Relaxed point defects in NiCu8Sn9Mg9 (P31m)

Each is one defect in a periodic cell, named by the atoms that it adds and removes. Nearby atoms may have rearranged, and its site needn't be the most stable one. Unless it was free, the lattice is the bulk crystal's, which may come from another functional.

One interstitial Cu atom (Cu9Mg9NiSn9), relaxed in r2SCAN with the lattice free:
28
Lattice="3.7907 6.5658 -0.0002 3.7999 -6.571 0.0001 0.0001 0.0002 -10.6421" pbc="T T T"
Mg 2.501 0.005 -9.793
Mg 6.315 2.181 -9.793
Mg 6.326 -2.161 -9.7
Sn 7.58 0.011 -8.069
Sn 3.778 -2.186 -8.007
Sn 3.779 2.191 -8.008
Cu 6.312 -2.186 -7.126
Cu 2.515 0.007 -7.125
Cu 6.309 2.193 -7.125
Mg 5.038 -4.393 -6.25
Mg 1.259 -2.176 -6.255
Mg 5.047 0.014 -6.255
Sn 6.311 -2.188 -4.513
Sn 2.516 0.008 -4.458
Sn 6.31 2.195 -4.458
Cu 5.072 -4.334 -3.563
Cu 5.064 -0.036 -3.574
Cu 4.997 4.38 -3.574
Mg 3.82 -6.502 -2.714
Mg 3.69 -2.183 -2.726
Mg 3.825 2.116 -2.727
Cu 6.291 -2.223 -1.778
Sn 4.993 -4.471 -0.864
Sn 1.286 -2.138 -0.867
Sn 5.067 0.057 -0.867
Ni 7.544 -0.051 -0.054
Cu 3.844 -2.187 -0.045
Cu 3.745 2.247 -0.045
